Relaxed structures from a DFT study of ZrCl4 adsorbed on Ge(100)-(2×1), with one OH and one H on each dimer, and every OH on the same side of the row

They can include metastable forms and reference structures, such as a clean host or a free molecule. Learned potentials proposed many of the starting structures, and made any amorphous part.

A slab (Cl4Ge56H24O4Zr), relaxed in r2SCAN+rVV10 with the first 32 atoms held:
89
Lattice="11.3135 0 0 0 11.3135 0 0 0 32" pbc="T T F"
H 3.679 0.85 5.012
H 9.329 0.845 5
H 4.81 1.982 5.005
H 10.466 1.981 5.005
H 0.845 3.673 5
H 6.507 3.678 5.011
H 1.98 4.81 5.005
H 7.639 4.811 5.005
H 3.673 6.502 5
H 9.335 6.507 5.012
H 4.809 7.638 5.005
H 10.467 7.639 5.005
H 0.85 9.335 5.012
H 6.502 9.33 5
H 1.982 10.467 5.005
H 7.637 10.466 5.005
Ge 2.828 0 5.94
Ge 8.485 0 5.94
Ge 0 2.828 5.94
Ge 5.657 2.828 5.94
Ge 2.828 5.657 5.94
Ge 8.485 5.657 5.94
Ge 0 8.485 5.94
Ge 5.657 8.485 5.94
Ge 1.414 1.414 7.354
Ge 7.071 1.414 7.354
Ge 4.243 4.243 7.354
Ge 9.899 4.243 7.354
Ge 1.414 7.071 7.354
Ge 7.071 7.071 7.354
Ge 4.243 9.899 7.354
Ge 9.899 9.899 7.354
Ge 11.295 0.022 8.758
Ge 8.509 2.815 8.762
Ge 2.808 2.852 8.755
Ge 0.009 5.641 8.765
Ge 5.637 5.678 8.763
Ge 2.852 8.468 8.762
Ge 8.462 8.502 8.759
Ge 5.678 11.281 8.756
Ge 4.24 1.404 10.073
Ge 7.08 4.255 10.1
Ge 9.885 7.074 10.107
Ge 1.417 9.906 10.092
Ge 9.905 1.418 10.246
Ge 1.423 4.255 10.241
Ge 4.243 7.068 10.254
Ge 7.06 9.877 10.251
Ge 5.671 2.802 11.426
Ge 0.019 8.475 11.45
Ge 2.835 0.006 11.464
Ge 8.466 5.675 11.508
Ge 0.013 2.847 11.693
Ge 2.817 5.675 11.713
Ge 5.644 8.471 11.736
Ge 8.487 11.295 11.673
Ge 1.477 1.355 13.011
Ge 7.008 1.451 12.972
Ge 4.317 4.152 12.954
Ge 9.861 4.333 13.005
Ge 1.344 7.165 13.039
Ge 9.976 9.828 12.962
Ge 4.153 9.968 13.019
Ge 7.123 7.014 13.116
Ge 3.431 2.256 14.198
Ge 8.041 3.269 14.218
Ge 6.229 4.981 14.207
Ge 0.514 10.798 14.238
Ge 5.184 0.477 14.272
Ge 10.816 6.172 14.303
Ge 9.073 7.979 14.272
Ge 2.291 9.037 14.3
Cl 3.016 5.852 15.501
H 5.531 0.155 15.729
H 8.334 2.944 15.693
H 11.158 5.799 15.75
H 2.643 8.743 15.759
O 0.093 0.101 15.867
O 3.14 2.815 15.937
O 8.814 8.71 15.895
O 5.777 4.951 16.023
H 10.824 10.808 16.341
H 2.489 2.285 16.417
H 6.48 4.485 16.504
H 8.451 8.097 16.543
Zr 3.928 4.507 17.328
Cl 5.516 2.855 18.093
Cl 1.953 3.868 18.485
Cl 4.512 6.307 18.728

A slab (Cl4Ge56H24O4Zr), relaxed in r2SCAN+rVV10 with the first 32 atoms held:
89
Lattice="11.3135 0 0 0 11.3135 0 0 0 32" pbc="T T F"
H 3.679 0.85 5.012
H 9.329 0.845 5
H 4.81 1.982 5.005
H 10.466 1.981 5.005
H 0.845 3.673 5
H 6.507 3.678 5.011
H 1.98 4.81 5.005
H 7.639 4.811 5.005
H 3.673 6.502 5
H 9.335 6.507 5.012
H 4.809 7.638 5.005
H 10.467 7.639 5.005
H 0.85 9.335 5.012
H 6.502 9.33 5
H 1.982 10.467 5.005
H 7.637 10.466 5.005
Ge 2.828 0 5.94
Ge 8.485 0 5.94
Ge 0 2.828 5.94
Ge 5.657 2.828 5.94
Ge 2.828 5.657 5.94
Ge 8.485 5.657 5.94
Ge 0 8.485 5.94
Ge 5.657 8.485 5.94
Ge 1.414 1.414 7.354
Ge 7.071 1.414 7.354
Ge 4.243 4.243 7.354
Ge 9.899 4.243 7.354
Ge 1.414 7.071 7.354
Ge 7.071 7.071 7.354
Ge 4.243 9.899 7.354
Ge 9.899 9.899 7.354
Ge 11.291 0.02 8.758
Ge 8.506 2.81 8.761
Ge 2.81 2.853 8.759
Ge 0.016 5.642 8.763
Ge 5.635 5.675 8.761
Ge 2.849 8.463 8.761
Ge 8.465 8.506 8.761
Ge 5.68 11.288 8.757
Ge 4.251 1.416 10.082
Ge 7.073 4.246 10.096
Ge 9.9 7.081 10.1
Ge 1.411 9.898 10.087
Ge 9.899 1.413 10.247
Ge 1.421 4.253 10.247
Ge 4.237 7.059 10.252
Ge 7.067 9.891 10.252
Ge 2.836 -0.001 11.438
Ge 5.675 2.811 11.46
Ge 8.483 5.665 11.468
Ge 0.018 8.478 11.472
Ge 0 2.845 11.688
Ge 2.821 5.664 11.728
Ge 5.644 8.474 11.705
Ge 8.483 11.309 11.7
Ge 1.476 1.343 12.974
Ge 7.01 1.469 13.022
Ge 4.322 4.157 12.998
Ge 9.833 4.321 12.996
Ge 7.14 7.011 13.038
Ge 9.97 9.832 12.997
Ge 4.157 9.966 12.987
Ge 1.345 7.152 13.053
Ge 3.406 2.232 14.192
Ge 6.25 5.045 14.216
Ge 0.54 10.8 14.238
Ge 5.171 0.455 14.275
Ge 8.034 3.296 14.285
Ge 10.801 6.154 14.288
Ge 9.058 7.953 14.26
Ge 2.311 9.029 14.286
H 5.49 0.046 15.712
H 8.442 2.977 15.721
H 11.103 5.785 15.743
H 2.688 8.746 15.743
O 0.204 0.161 15.867
O 3.003 2.805 15.9
Cl 2.802 5.822 15.879
O 8.72 8.589 15.909
O 5.775 5.424 15.971
H 5.553 6.36 16.067
H 2.429 2.212 16.404
H 10.991 10.88 16.413
H 8.595 7.891 16.562
Cl 5.85 2.651 17.128
Zr 4.127 4.316 17.267
Cl 2.572 3.372 18.791
Cl 4.898 5.908 18.841

A slab (Cl4Ge56H24O4Zr), relaxed in r2SCAN+rVV10 with the first 32 atoms held:
89
Lattice="11.3135 0 0 0 11.3135 0 0 0 32" pbc="T T F"
H 3.679 0.85 5.012
H 9.329 0.845 5
H 4.81 1.982 5.005
H 10.466 1.981 5.005
H 0.845 3.673 5
H 6.507 3.678 5.011
H 1.98 4.81 5.005
H 7.639 4.811 5.005
H 3.673 6.502 5
H 9.335 6.507 5.012
H 4.809 7.638 5.005
H 10.467 7.639 5.005
H 0.85 9.335 5.012
H 6.502 9.33 5
H 1.982 10.467 5.005
H 7.637 10.466 5.005
Ge 2.828 0 5.94
Ge 8.485 0 5.94
Ge 0 2.828 5.94
Ge 5.657 2.828 5.94
Ge 2.828 5.657 5.94
Ge 8.485 5.657 5.94
Ge 0 8.485 5.94
Ge 5.657 8.485 5.94
Ge 1.414 1.414 7.354
Ge 7.071 1.414 7.354
Ge 4.243 4.243 7.354
Ge 9.899 4.243 7.354
Ge 1.414 7.071 7.354
Ge 7.071 7.071 7.354
Ge 4.243 9.899 7.354
Ge 9.899 9.899 7.354
Ge 11.296 0.023 8.762
Ge 2.803 2.849 8.759
Ge 8.517 2.816 8.758
Ge 0.007 5.633 8.76
Ge 5.639 5.682 8.761
Ge 2.855 8.478 8.762
Ge 8.459 8.502 8.762
Ge 5.67 11.279 8.757
Ge 4.224 1.392 10.08
Ge 7.099 4.267 10.087
Ge 9.883 7.061 10.099
Ge 1.431 9.921 10.1
Ge 1.399 4.238 10.245
Ge 9.906 1.42 10.251
Ge 4.256 7.088 10.25
Ge 7.051 9.88 10.253
Ge 5.705 2.783 11.378
Ge 0.031 8.459 11.418
Ge 2.816 0.026 11.518
Ge 8.462 5.688 11.523
Ge 11.309 2.835 11.732
Ge 2.817 5.675 11.661
Ge 8.478 11.301 11.666
Ge 5.646 8.487 11.762
Ge 4.33 4.142 12.835
Ge 9.983 9.812 12.904
Ge 7.004 1.462 12.979
Ge 9.822 4.323 13.034
Ge 1.35 7.141 13.005
Ge 1.46 1.371 13.104
Ge 7.135 7.035 13.144
Ge 4.144 9.976 13.06
Ge 3.447 2.349 14.21
Ge 6.175 5.007 14.166
Ge 5.162 0.518 14.282
Ge 7.985 3.284 14.269
Ge 10.83 6.161 14.288
Ge 9.122 7.996 14.28
Ge 2.266 9.006 14.294
Ge 0.469 10.755 14.255
H 5.542 0.225 15.738
H 8.283 2.899 15.72
H 11.231 5.815 15.728
H 2.562 8.626 15.748
O 3.378 3.266 15.79
O 5.415 5.178 15.874
O 9.042 8.806 15.886
O 11.21 11.161 15.898
H 4.657 4.549 15.972
Cl 5.48 8.357 16.061
H 10.528 10.525 16.162
H 3.083 2.763 16.557
H 8.849 8.177 16.595
Cl 8.173 5.782 17.023
Zr 5.945 6.549 17.511
Cl 4.157 5.425 18.579
Cl 6.62 7.81 19.385

A slab (Cl4Ge56H24O4Zr), relaxed in r2SCAN+rVV10 with the first 32 atoms held:
89
Lattice="11.3135 0 0 0 11.3135 0 0 0 32" pbc="T T F"
H 3.679 0.85 5.012
H 9.329 0.845 5
H 4.81 1.982 5.005
H 10.466 1.981 5.005
H 0.845 3.673 5
H 6.507 3.678 5.011
H 1.98 4.81 5.005
H 7.639 4.811 5.005
H 3.673 6.502 5
H 9.335 6.507 5.012
H 4.809 7.638 5.005
H 10.467 7.639 5.005
H 0.85 9.335 5.012
H 6.502 9.33 5
H 1.982 10.467 5.005
H 7.637 10.466 5.005
Ge 2.828 0 5.94
Ge 8.485 0 5.94
Ge 0 2.828 5.94
Ge 5.657 2.828 5.94
Ge 2.828 5.657 5.94
Ge 8.485 5.657 5.94
Ge 0 8.485 5.94
Ge 5.657 8.485 5.94
Ge 1.414 1.414 7.354
Ge 7.071 1.414 7.354
Ge 4.243 4.243 7.354
Ge 9.899 4.243 7.354
Ge 1.414 7.071 7.354
Ge 7.071 7.071 7.354
Ge 4.243 9.899 7.354
Ge 9.899 9.899 7.354
Ge 11.295 0.024 8.76
Ge 2.807 2.846 8.761
Ge 8.502 2.813 8.763
Ge 0.021 5.634 8.761
Ge 5.637 5.678 8.761
Ge 2.852 8.459 8.757
Ge 8.463 8.505 8.758
Ge 5.678 11.295 8.761
Ge 4.245 1.417 10.096
Ge 7.072 4.253 10.102
Ge 9.896 7.068 10.088
Ge 1.423 9.901 10.082
Ge 9.907 1.425 10.248
Ge 7.071 9.898 10.248
Ge 1.409 4.23 10.252
Ge 4.24 7.062 10.252
Ge 0.008 8.484 11.437
Ge 5.654 2.836 11.469
Ge 8.504 5.649 11.474
Ge 2.848 11.294 11.46
Ge 8.486 0.016 11.688
Ge 11.306 2.834 11.729
Ge 2.817 5.644 11.705
Ge 5.656 8.48 11.701
Ge 1.494 1.326 12.997
Ge 7.005 1.493 12.997
Ge 4.311 4.181 13.039
Ge 7.143 7.003 13
Ge 1.33 7.137 12.986
Ge 9.963 9.828 12.975
Ge 4.183 9.954 13.023
Ge 9.832 4.321 13.056
Ge 3.42 2.215 14.218
Ge 9.028 7.971 14.238
Ge 0.58 10.716 14.193
Ge 5.206 0.467 14.286
Ge 7.972 3.325 14.29
Ge 6.229 5.124 14.261
Ge 10.798 6.199 14.287
Ge 2.344 8.938 14.275
H 5.62 0.147 15.721
H 8.273 2.955 15.745
H 11.177 5.917 15.743
H 2.662 8.526 15.712
Cl 11.274 2.998 15.934
O 5.889 5.762 15.908
O 8.696 8.649 15.867
O 0.178 11.288 15.901
O 2.933 2.596 15.969
H 2.688 3.527 16.053
H 8.172 8.056 16.417
H 10.912 10.699 16.402
H 5.749 5.065 16.559
Cl 3.035 11.129 17.114
Zr 1.306 1.473 17.28
Cl 11.079 0.5 18.802
Cl 2.095 3.035 18.872

A slab (Cl4Ge56H24O4Zr), relaxed in r2SCAN+rVV10 with the first 32 atoms held:
89
Lattice="11.3135 0 0 0 11.3135 0 0 0 32" pbc="T T F"
H 3.679 0.85 5.012
H 9.329 0.845 5
H 4.81 1.982 5.005
H 10.466 1.981 5.005
H 0.845 3.673 5
H 6.507 3.678 5.011
H 1.98 4.81 5.005
H 7.639 4.811 5.005
H 3.673 6.502 5
H 9.335 6.507 5.012
H 4.809 7.638 5.005
H 10.467 7.639 5.005
H 0.85 9.335 5.012
H 6.502 9.33 5
H 1.982 10.467 5.005
H 7.637 10.466 5.005
Ge 2.828 0 5.94
Ge 8.485 0 5.94
Ge 0 2.828 5.94
Ge 5.657 2.828 5.94
Ge 2.828 5.657 5.94
Ge 8.485 5.657 5.94
Ge 0 8.485 5.94
Ge 5.657 8.485 5.94
Ge 1.414 1.414 7.354
Ge 7.071 1.414 7.354
Ge 4.243 4.243 7.354
Ge 9.899 4.243 7.354
Ge 1.414 7.071 7.354
Ge 7.071 7.071 7.354
Ge 4.243 9.899 7.354
Ge 9.899 9.899 7.354
Ge 11.293 0.022 8.764
Ge 2.804 2.848 8.76
Ge 8.512 2.807 8.759
Ge 0.015 5.636 8.761
Ge 5.637 5.677 8.759
Ge 2.846 8.47 8.761
Ge 8.464 8.508 8.76
Ge 5.676 11.291 8.757
Ge 4.241 1.411 10.086
Ge 7.077 4.239 10.083
Ge 9.891 7.07 10.094
Ge 1.419 9.91 10.102
Ge 1.398 4.231 10.248
Ge 4.239 7.073 10.243
Ge 7.077 9.907 10.249
Ge 9.907 1.417 10.258
Ge 5.681 2.804 11.437
Ge 2.828 0.016 11.48
Ge 8.485 5.647 11.464
Ge 0.003 8.48 11.457
Ge 8.481 0.017 11.713
Ge 11.304 2.83 11.739
Ge 2.821 5.644 11.679
Ge 5.657 8.494 11.693
Ge 4.316 4.153 12.938
Ge 7.008 1.498 13.031
Ge 9.802 4.311 13.04
Ge 7.112 6.989 12.995
Ge 1.339 7.118 12.994
Ge 9.966 9.835 13.006
Ge 4.197 9.989 13.005
Ge 1.502 1.371 13.063
Ge 6.138 5.125 14.238
Ge 9.033 7.91 14.192
Ge 2.372 8.943 14.242
Ge 0.609 10.708 14.198
Ge 5.172 0.51 14.294
Ge 3.428 2.305 14.272
Ge 7.927 3.373 14.293
Ge 10.81 6.155 14.284
H 5.53 0.135 15.737
H 2.672 8.628 15.717
H 8.239 3.052 15.756
H 11.143 5.875 15.751
O 8.682 0.263 15.938
Cl 11.301 2.754 15.943
O 5.609 5.651 15.861
H 8.4 10.646 15.931
O 3.226 2.886 15.953
O 0.248 11.04 16.002
H 2.296 2.872 16.221
H 5.036 4.987 16.267
Cl 8.467 8.431 16.265
H 0.535 10.316 16.574
Zr 10.029 1.007 17.086
Cl 8.8 2.483 18.472
Cl 10.731 10.848 18.818

A slab (Ge56H24O4), relaxed in r2SCAN+rVV10 with the first 32 atoms held:
84
Lattice="11.3135 0 0 0 11.3135 0 0 0 28" pbc="T T F"
H 3.679 0.85 5.012
H 9.329 0.845 5
H 4.81 1.982 5.005
H 10.466 1.981 5.005
H 0.845 3.673 5
H 6.507 3.678 5.011
H 1.98 4.81 5.005
H 7.639 4.811 5.005
H 3.673 6.502 5
H 9.335 6.507 5.012
H 4.809 7.638 5.005
H 10.467 7.639 5.005
H 0.85 9.335 5.012
H 6.502 9.33 5
H 1.982 10.467 5.005
H 7.637 10.466 5.005
Ge 2.828 0 5.94
Ge 8.485 0 5.94
Ge 0 2.828 5.94
Ge 5.657 2.828 5.94
Ge 2.828 5.657 5.94
Ge 8.485 5.657 5.94
Ge 0 8.485 5.94
Ge 5.657 8.485 5.94
Ge 1.414 1.414 7.354
Ge 7.071 1.414 7.354
Ge 4.243 4.243 7.354
Ge 9.899 4.243 7.354
Ge 1.414 7.071 7.354
Ge 7.071 7.071 7.354
Ge 4.243 9.899 7.354
Ge 9.899 9.899 7.354
Ge 11.293 0.021 8.76
Ge 2.807 2.849 8.76
Ge 8.506 2.81 8.76
Ge 0.019 5.636 8.76
Ge 5.636 5.678 8.761
Ge 2.849 8.466 8.76
Ge 8.463 8.506 8.761
Ge 5.675 11.293 8.76
Ge 4.242 1.415 10.092
Ge 7.075 4.248 10.092
Ge 9.899 7.071 10.092
Ge 1.419 9.904 10.092
Ge 9.898 1.414 10.249
Ge 1.41 4.24 10.249
Ge 4.242 7.071 10.249
Ge 7.067 9.897 10.249
Ge 2.835 -0.001 11.467
Ge 5.671 2.82 11.452
Ge 8.492 5.656 11.467
Ge 0.015 8.477 11.453
Ge 8.482 0 11.7
Ge 11.309 2.828 11.709
Ge 2.825 5.656 11.7
Ge 5.653 8.485 11.71
Ge 1.484 1.344 13.015
Ge 7.002 1.483 13.014
Ge 4.32 4.168 12.983
Ge 9.826 4.313 13.018
Ge 7.141 7.001 13.015
Ge 1.345 7.139 13.014
Ge 9.977 9.825 12.983
Ge 4.169 9.969 13.018
Ge 3.383 2.301 14.242
Ge 6.193 5.115 14.246
Ge 9.04 7.958 14.242
Ge 0.536 10.772 14.246
Ge 5.147 0.51 14.275
Ge 7.971 3.337 14.278
Ge 10.804 6.166 14.276
Ge 2.314 8.993 14.278
H 5.512 0.153 15.725
H 8.334 2.973 15.725
H 11.168 5.81 15.725
H 2.677 8.629 15.725
O 0.117 0.015 15.905
O 3.034 2.929 15.893
O 5.774 5.671 15.905
O 8.691 8.585 15.894
H 5.135 5.078 16.317
H 10.793 10.734 16.317
H 2.458 2.334 16.387
H 8.115 7.989 16.387
